Relaxed structures: amorphous Si77Ca23 oxynitride with 75% N

A learned potential made each cell by melting and quenching, and DFT then relaxed it at 0 K.

A cell of the glass, with its volume free (Ca10N44O14Si35), relaxed in r2SCAN+rVV10:
103
Lattice="10.6796 0 0 0 10.6796 0 0 0 10.6796" pbc="T T T"
N 8.955 1.589 0.041
Si 4.849 1.827 0.113
Si 9.222 4.808 0.061
Ca 10.272 9.783 0.458
Si 7.627 7.262 0.627
Si 4.702 7.002 0.675
O 2.982 9.786 0.774
N 9.173 6.387 0.859
Si 0.167 6.979 1.037
N 8.013 8.861 1.2
N 6.188 6.566 1.39
Ca 2.198 1.36 1.458
Si 9.224 2.07 1.631
N 9.641 3.772 1.562
O 5.301 1.612 1.702
Ca 6.71 4.217 1.884
N 0.944 5.728 1.919
O 0.797 8.377 1.883
N 3.299 7.398 2.073
Si 2.426 8.951 2.091
N 7.913 1.383 2.467
O 10.502 1.417 2.613
Si 6.272 0.83 2.801
Si 10.55 4.641 2.761
Si 7.515 9.043 2.802
Si 2.224 6.262 2.943
N 5.886 9.816 2.992
O 3.205 4.921 3.209
N 2.365 10.185 3.223
O 3.134 2.205 3.549
Ca 5.265 6.589 3.553
N 0.849 3.541 3.695
N 7.384 7.679 3.762
N 9.676 5.542 3.911
N 8.617 9.898 3.923
Si 2.528 3.665 4.083
N 6.964 5.028 4.06
Si 8.296 0.896 4.164
Si 0.146 2.038 4.207
Si 2.799 0.689 4.297
Si 8.149 6.26 4.25
N 6.641 1.234 4.427
N 1.476 6.573 4.557
Si 5.177 9.439 4.687
N 4.23 0.253 5.144
N 9.32 1.945 5.075
N 4.321 8.023 5.095
N 1.391 1.281 5.2
Si 10.438 6.371 5.234
Si 8.171 8.793 5.246
N 5.221 3.081 5.409
Si 6.527 4.321 5.525
Si 5.469 1.43 5.573
N 8.947 7.205 5.61
N 2.716 4.167 5.724
N 6.517 9.278 5.718
Si 2.028 5.76 6.044
N 5.256 5.375 6.279
Ca 2.162 8.856 6.34
Si 4.55 6.973 6.449
Si 4.253 3.953 6.479
N 7.774 4.002 6.587
N 8.619 9.928 6.65
Si 8.954 2.848 6.705
N 0.419 5.674 6.687
Si 1.069 1.685 6.878
N 2.984 6.713 7
Si 6.981 10.16 7.046
N 6.084 0.967 7.113
N 10.669 3.037 7.087
O 0.136 8.439 7.217
N 0.412 0.308 7.677
Si 9.951 9.733 7.669
O 5.4 7.429 7.769
N 4.475 3.156 8.035
Si 0.442 4.516 7.976
N 2.261 1.737 8.161
O 8.551 2.171 8.257
Si 5.307 1.611 8.451
Ca 9.53 7.074 8.536
O 6.577 9.56 8.519
N 1.957 4.38 8.695
N 2.659 9.464 8.722
Si 1.737 0.19 8.81
Ca 6.098 5.098 8.861
Si 2.993 3.119 9.016
Si 6.073 8.092 9.059
Ca 2.431 6.688 9.235
O 9.359 9.524 9.181
N 10.053 4.765 9.277
Ca 0.013 2.29 9.424
N 7.324 7.153 9.607
N 4.588 0.484 9.714
N 6.29 2.094 9.791
Si 7.906 2.614 9.757
Si 3.766 9.679 9.974
O 0.554 7.456 10.236
O 1.129 0.563 10.315
O 4.207 5.857 10.343
N 4.895 8.424 10.3
N 7.688 4.165 10.403
Ca 7.39 10.464 10.368
N 3.473 2.766 10.651

A cell of the glass, with its volume free (Ca10N42O15Si34), relaxed in r2SCAN+rVV10:
101
Lattice="10.6162 0 0 0 10.6162 0 0 0 10.6162" pbc="T T T"
Si 8.613 7.713 0.289
O 1.735 2.759 0.543
N 4.577 3.011 0.517
N 2.967 7.308 0.549
Si 8.454 4.674 0.721
O 9.237 6.179 0.724
Ca 5.462 8.36 0.94
Si 5.336 4.507 1.042
Si 8.825 1.773 1.133
N 9.611 3.373 1.089
Si 2.393 9.003 1.053
Si 10.033 9.494 1.138
O 6.15 10.411 1.304
Si 2.708 5.682 1.402
N 10.061 0.594 1.572
O 8.658 8.681 1.621
Si 0.696 3.563 1.696
N 7 4.593 1.683
Ca 3.157 1.457 1.838
N 0.799 8.689 1.752
N 1.193 5.152 1.892
N 4.199 5.244 2.205
N 3.339 9.721 2.206
O 7.642 1.769 2.252
Si 6.666 0.499 2.678
N 1.029 2.427 3.096
Si 0.077 0.961 3.214
N 5.122 1.008 3.343
Si 7.296 4.881 3.382
O 7.878 6.433 3.467
Si 0.74 8.655 3.487
Si 4.206 10.09 3.518
N 7.366 10.094 3.781
N 8.698 4.012 3.93
Si 4.362 4.73 3.867
N 3.487 3.19 4.048
N 2.03 7.626 4.015
N 5.004 8.584 3.991
N 0.65 10.247 4.026
O 9.925 8.061 4.071
O 9.541 1.433 4.287
N 5.954 4.572 4.323
Si 1.837 3.107 4.593
Si 4.339 1.794 4.683
Si 8.615 7.242 4.679
Si 3.708 7.647 4.662
N 0.998 4.655 4.788
Si 6.48 9.164 4.824
N 3.461 0.216 4.929
Si 8.568 2.586 4.923
N 3.553 5.9 4.893
Si 1.813 6.162 4.936
Si 9.873 4.646 5.024
N 7.24 1.886 5.487
Ca 8.914 10.194 5.475
N 7.558 8.145 5.609
N 9.453 6.126 5.7
Ca 1.373 0.077 6.123
N 1.964 2.39 6.176
N 9.509 3.411 6.16
N 3.612 8.387 6.232
N 4.747 2.168 6.35
Si 4.132 10.018 6.328
N 5.833 10.169 6.264
Ca 6.323 4.189 6.625
N 1.413 6.731 6.562
Si 6.268 1.26 6.661
Si 10.381 6.455 7.099
Si 3.265 1.922 7.278
Si 2.772 7.459 7.395
Ca 2.173 4.565 7.521
N 3.319 0.189 7.657
Si 9.803 3.595 7.789
O 9.802 7.803 7.785
O 6.654 6.004 7.869
Ca 6.694 8.432 7.861
O 0.393 10.217 8.006
N 6.73 1.739 8.201
N 10.499 5.087 8.162
N 3.659 6.286 8.151
N 8.406 10.181 8.155
O 2.272 8.478 8.546
Si 9.794 9.299 8.527
N 9.635 2.234 8.649
Si 8.264 1.191 8.706
N 2.944 2.683 8.741
Si 3.216 9.736 9.09
O 4.77 9.317 9.387
Ca 0.949 1.241 9.507
Si 6.785 5.952 9.457
O 7.817 4.68 9.824
Si 3.789 6.22 9.795
Ca 5.659 1.027 10.131
N 7.238 7.489 10.055
N 9.905 8.743 10.172
Si 3.136 3.35 10.264
N 5.325 5.668 10.34
Ca 0.655 6.509 10.31
O 8.077 1.234 10.408
N 2.729 4.997 10.354
N 2.386 10.251 10.458

A cell of the glass, with its volume free (Ca11N42O14Si33), relaxed in r2SCAN+rVV10:
100
Lattice="10.7366 0 0 0 10.7366 0 0 0 10.7366" pbc="T T T"
N 2.629 4.167 0.105
N 0.714 6.954 0.237
N 10.523 0.941 0.3
N 8.549 3.182 0.31
Si 10.286 2.574 0.451
Si 8.377 8.839 0.572
N 4.207 1.645 0.711
N 8.692 7.052 0.78
Ca 1.968 0.995 1.188
Ca 4.995 8.401 1.166
N 2.607 8.024 1.412
N 7.157 1.012 1.479
Si 7.55 2.635 1.605
N 0.42 3.332 1.73
Si 2.088 4.13 1.756
Si 1.255 6.898 1.846
N 6.092 3.503 1.91
Si 4.697 2.486 2.11
N 8.833 9.584 2.061
Si 9.117 6.769 2.518
N 1.082 10.11 2.54
N 1.839 5.564 2.605
O 3.723 10.142 2.62
Si 7.566 10.611 2.601
N 3.29 3.285 2.695
Si 2.412 9.156 2.744
N 10.662 7.603 2.776
O 8.675 2.784 2.865
Si 10.379 9.334 2.866
Si 10.083 3.679 3.05
O 5.242 7.22 3.03
N 6.238 9.597 3.09
N 9.368 5.248 3.345
O 5.04 1.434 3.505
N 7.926 7.201 3.645
Si 4.913 10.527 3.709
Ca 4.321 5.39 3.824
Si 6.434 7.985 3.833
O 7.909 0.498 4.115
O 2.584 8.337 4.199
N 0.285 3.284 4.389
O 10.056 9.707 4.425
Ca 6.853 2.806 4.485
O 6.622 5.006 4.586
Ca 2.485 2.624 4.729
Si 8.121 5.633 4.665
Ca 0.721 5.898 4.699
Si 8.925 10.581 5.221
N 4.451 10.095 5.301
O 2.612 4.911 5.361
N 6.32 8.132 5.555
Si 3.044 9.045 5.644
Si 10.095 2.809 5.651
N 8.696 3.787 5.817
N 9.567 1.18 5.977
O 1.902 10.047 6.146
N 8.645 6.492 6.162
Si 7.767 7.999 6.426
N 8.528 9.487 6.412
Si 5.288 9.123 6.532
O 1.038 6.998 6.637
Ca 0.093 8.993 6.696
N 3.608 2.965 6.856
O 6.296 3.261 6.937
Si 2.899 4.546 6.909
N 3.884 8.135 6.855
O 0.381 2.611 7.028
Si 7.876 3.494 7.258
Ca 2.497 0.923 7.622
Si 10.071 1.449 7.609
N 4.271 5.365 7.628
Si 4.889 3.658 7.774
Si 8.65 6.262 7.909
N 5.896 9.721 8.017
N 1.613 4.769 8.058
Si 1.073 6.39 8.134
N 7.578 7.602 8.162
N 8.621 2.242 8.285
Si 3.949 6.995 8.251
N 10.66 0.096 8.352
N 8.098 4.723 8.517
Ca 8.228 10.216 8.511
N 10.145 6.622 8.718
N 2.361 7.27 8.992
Si 6.29 8.394 9.096
N 2.334 2.165 9.416
N 5.126 3.193 9.396
Si 8.991 3.538 9.439
Si 1.559 3.698 9.436
N 5.054 7.329 9.547
N 10.639 3.55 9.778
Si 0.048 10.405 10
Ca 5.997 0.897 10.218
N 9.687 9.032 10.179
O 1.563 9.653 10.204
Si 3.675 2.789 10.274
Si 9.97 7.29 10.304
Ca 6.145 4.993 10.53
Si 1.951 8.044 10.471
N 6.908 9.206 10.531

A cell of the glass, with its volume free (Ca10N44O14Si35), relaxed in r2SCAN+rVV10:
103
Lattice="10.7596 0 0 0 10.7596 0 0 0 10.7596" pbc="T T T"
N 2.99 4.718 0.077
Ca 6.002 4.931 0.203
Si 3.19 7.738 0.166
Ca 2.674 0.623 0.371
Si 5.42 1.937 0.382
N 5.015 0.284 0.545
O 4.766 7.316 0.473
N 10.26 1.85 0.748
Si 8.603 2.587 0.715
Si 0.55 6.204 0.723
N 0.133 9.994 0.81
N 0.519 4.498 1.132
Si 8.429 7.631 1.132
N 2.085 6.994 1.229
O 2.198 2.472 1.546
Si 2.175 4.066 1.541
N 10.127 7.164 1.479
N 5.408 3.052 1.727
N 7.128 6.761 1.734
Si 5.564 7.313 1.939
Si 10.439 8.905 1.992
O 8.739 8.97 2.139
Si 5.044 10.47 2.108
N 8.262 2.805 2.42
O 5.562 8.905 2.36
Si 2.865 6.43 2.686
N 3.377 10.518 2.745
Ca 0.529 1.025 2.812
Si 6.534 2.37 2.759
N 6.182 0.634 3.001
N 2.262 4.91 3.013
N 4.597 6.387 2.997
N 0.68 9.263 3.43
Ca 10.614 5.003 3.611
Si 2.455 9.306 3.658
N 2.725 7.673 3.884
Ca 7.247 8.416 3.972
Si 8.629 2.319 4.116
O 2.082 1.754 4.205
Si 3.318 0.733 4.309
N 9.403 0.856 4.316
N 6.958 2.461 4.527
Si 6.122 0.901 4.709
Ca 3.222 3.572 4.684
Si 4.141 7.067 4.688
N 4.593 1.397 5.138
O 9.361 3.501 5.107
Si 0.259 8.705 5.099
N 9.287 8.819 5.13
N 2.921 10.068 5.108
N 0.123 6.907 5.285
N 5.393 7.874 5.354
Si 8.797 10.479 5.376
N 7 10.415 5.543
N 1.02 4.291 5.736
N 3.224 5.998 5.792
N 7.764 6.582 5.829
Si 1.46 5.9 5.971
Si 9.247 7.332 6.118
Ca 7.095 4.249 6.178
O 4.829 3.893 6.361
Si 10.453 3.562 6.481
N 0.862 9.429 6.507
Si 6.346 7.268 6.583
Si 2.362 10.186 6.678
Si 4.16 5.192 7.043
N 8.884 10.529 7.073
O 2.432 1.15 7.275
N 10.611 2.033 7.276
Si 7.21 10.118 7.316
O 5.445 6.136 7.419
Ca 4.754 1.88 7.453
O 1.273 6.376 7.545
N 9.81 4.641 7.709
N 6.926 8.4 7.836
N 9.56 7.427 7.896
O 3.242 9.594 7.885
Si 9.852 0.659 8.048
N 7.563 2.991 8.136
N 6.387 0.412 8.344
Si 1.228 1.69 8.256
N 3.193 4.633 8.345
Si 10.558 6.077 8.269
Si 8.462 4.276 8.843
Ca 1.229 8.725 8.769
Si 8.052 7.364 8.85
N 0.552 0.303 9.06
Si 7.448 1.564 9.092
N 7.656 5.75 9.175
Si 2.35 5.686 9.417
O 3.062 7.143 9.396
Ca 4.981 9.547 9.352
N 8.916 0.697 9.474
N 1.479 2.842 9.538
Si 3.161 3.463 9.681
N 4.408 2.406 9.812
N 0.648 6.125 9.776
N 9.247 3.744 10.301
O 8.279 8.124 10.317
Si 10.265 0.394 10.53
N 7.114 2.113 10.716
Si 0.112 3.284 10.689
O 2.979 9.267 10.656

A cell of the glass, with its volume free (Ca10N42O15Si34), relaxed in r2SCAN+rVV10:
101
Lattice="10.7622 0 0 0 10.7622 0 0 0 10.7622" pbc="T T T"
Si 4.237 2.044 0.245
Si 7.6 2.174 0.178
Si 2.783 4.838 0.338
Si 7.348 7.854 0.26
O 7.955 6.246 0.436
N 1.288 10.327 0.397
O 5.88 2.281 0.529
N 8.109 0.454 0.644
Si 0.466 8.804 0.859
Si 2.777 0.203 1.107
Ca 9.908 4.56 1.339
O 8.373 2.849 1.556
N 3.308 1.808 1.726
O 9.936 9.355 1.688
Ca 10.328 1.223 1.777
N 1.504 7.877 1.844
N 7.317 8.561 1.815
Si 8.363 9.9 1.792
N 2.842 4.617 1.998
Ca 5.005 5.837 2.21
N 3.355 10.047 2.379
Si 2.874 8.507 2.504
Si 2.52 3.053 2.58
N 0.837 2.802 2.964
Ca 6.99 2.32 3.121
O 8.755 0.042 3.172
O 10.01 5.681 3.394
Ca 1.645 6.153 3.415
N 3.749 7.444 3.403
O 5.456 4.074 3.459
Ca 8.096 7.454 3.856
Ca 3.976 0.469 4.303
N 3 2.978 4.285
Si 1.229 2.953 4.619
O 6.055 6.817 4.559
Si 4.524 3.66 4.724
Si 4.776 7.795 4.706
Si 8.918 0 4.896
N 8.256 1.589 5.049
Si 10.145 5.635 5.035
O 5.354 9.358 4.968
O 5.527 2.303 5.179
N 8.074 9.336 5.24
N 0.383 7.097 5.442
N 0.397 4.258 5.493
N 10.535 10.308 5.758
N 8.734 5.952 5.854
N 2.689 10.341 5.903
Si 6.938 1.824 6.014
N 0.978 1.914 5.965
N 4.311 4.743 5.982
N 3.787 7.566 6.126
Si 6.658 9.546 6.083
Ca 6.62 5.455 6.444
Si 10.577 8.702 6.358
Si 1.275 0.319 6.494
N 6.531 0.362 6.764
Si 2.988 8.967 6.832
Si 0.288 3.175 6.89
Si 3.803 6.056 6.896
Si 1.063 6.817 7.013
O 7.062 3.083 7.16
O 6.302 8.448 7.277
N 1.368 8.474 7.321
Si 9.07 6.444 7.487
O 9.605 2.918 7.572
N 9.489 8.141 7.574
N 2.356 5.986 7.797
Ca 3.817 3.405 7.907
N 10.658 5.864 7.896
N 1.379 3.479 8.185
O 4.895 5.924 8.155
N 1.712 0.414 8.328
N 4.571 1.412 8.253
N 3.922 9.314 8.336
Si 6.118 0.778 8.382
Si 8.229 2.906 8.403
N 7.836 5.846 8.416
Si 1.122 5.107 8.701
Si 3.446 0.244 8.777
Si 5.629 8.84 8.754
N 7.582 1.483 9.134
Si 9.8 8.711 9.203
N 9.847 10.477 9.189
N 6.372 10.206 9.35
Si 0.564 0.423 9.695
Ca 2.406 8.005 9.745
Si 5.023 6.203 9.79
Si 8.097 10.497 9.798
Si 1.485 3.043 9.873
Si 7.576 5.219 9.911
N 8.227 3.648 9.964
N 5.853 7.665 10.014
N 8.336 8.76 10.042
N 3.252 3.308 10.249
N 0.207 7.983 10.172
O 5.97 4.975 10.298
N 0.409 1.956 10.444
N 1.163 4.76 10.392
N 3.701 0.483 10.464
N 3.628 6.214 10.675

A cell of the glass, with its volume free (Ca10N42O13Si33), relaxed in r2SCAN+rVV10:
98
Lattice="10.4535 0 0 0 10.4535 0 0 0 10.4535" pbc="T T T"
O 6.69 8.194 0.017
Ca 1.735 4.751 0.129
O 1.579 1.437 0.188
Ca 3.6 8.835 0.182
Ca 7.417 1.92 0.455
N 9.763 3.159 0.676
N 10.351 6.515 0.896
N 1.27 9.196 0.853
N 4.06 4.231 0.987
N 2.644 6.823 1.12
Si 0.498 2.092 1.264
O 5.079 1.45 1.422
O 7.409 6.284 1.516
Si 1.131 7.535 1.522
Ca 8.083 8.723 1.821
Si 4.921 3.043 1.941
O 1.541 3.208 1.873
N 4.959 9.288 1.895
Si 3.59 5.7 2.012
N 6.548 3.453 2.196
Ca 9.23 4.952 2.196
N 10.335 0.831 2.276
Si 5.659 0.248 2.468
N 7.4 0.445 2.481
Si 1.058 9.981 2.494
N 5.023 6.361 2.578
N 0.609 8.393 3.03
Si 6.666 6.399 3.084
Si 4.896 8.059 3.052
Si 8.826 0.939 3.281
N 3.908 2.863 3.33
Si 2.332 3.589 3.294
N 2.597 5.218 3.297
N 2.16 0.147 3.72
Si 7.156 3.447 3.743
N 6.439 7.935 3.807
N 8.735 2.603 3.884
N 8.863 7.323 3.99
N 4.986 0.38 4.124
N 7.333 5.164 4.17
N 3.623 8.139 4.18
N 1.19 2.823 4.327
N 10.079 5.01 4.35
Si 9.922 8.514 4.35
Si 3.534 9.775 4.473
N 9.198 10.178 4.5
Si 4.632 2.04 4.635
Ca 1.496 6.529 4.718
Si 10.091 3.398 4.761
Si 1.846 1.405 4.898
O 6.113 2.803 4.882
Si 8.79 5.949 4.916
Ca 4.825 6.164 5.291
Ca 6.776 9.66 5.533
N 3.298 1.812 5.69
N 0.237 8.626 5.886
O 0.827 0.861 6.041
Si 10.087 10.199 6.024
O 3.432 9.811 6.19
N 9.778 3.357 6.452
O 4.245 4.258 6.459
N 1.474 5.211 6.717
N 9.015 6.062 6.672
Si 3.921 0.797 6.904
N 5.57 1.128 7.017
Ca 6.425 3.718 7.122
Si 10.345 4.936 7.116
N 6.323 6.452 7.142
N 9.114 0.49 7.258
Si 3.046 4.988 7.3
N 3.568 6.589 7.381
Ca 2.077 8.281 7.38
Si 9.66 2.095 7.584
Si 7.842 6.921 7.672
N 7.628 8.714 7.922
Si 5.002 6.894 8.168
O 0.719 2.131 8.388
N 3.511 1.057 8.584
N 4.786 8.528 8.647
Si 8.324 10.186 8.614
Si 5.391 1.42 8.696
N 8.499 2.706 8.688
O 1.346 10.048 8.778
O 3.227 4.387 8.906
N 10.354 4.963 8.943
Si 1.871 1.152 9.062
O 0.26 7.806 9.088
Si 6.283 9.045 9.07
N 6.656 0.261 9.312
N 5.611 2.967 9.357
N 8.205 6.398 9.358
Si 9.538 3.603 9.568
N 5.43 5.878 9.675
Si 9.881 6.496 9.735
Si 4.666 4.302 9.807
Si 0.298 9.332 9.871
N 9.25 10.009 10.013
Si 6.84 6.546 10.404
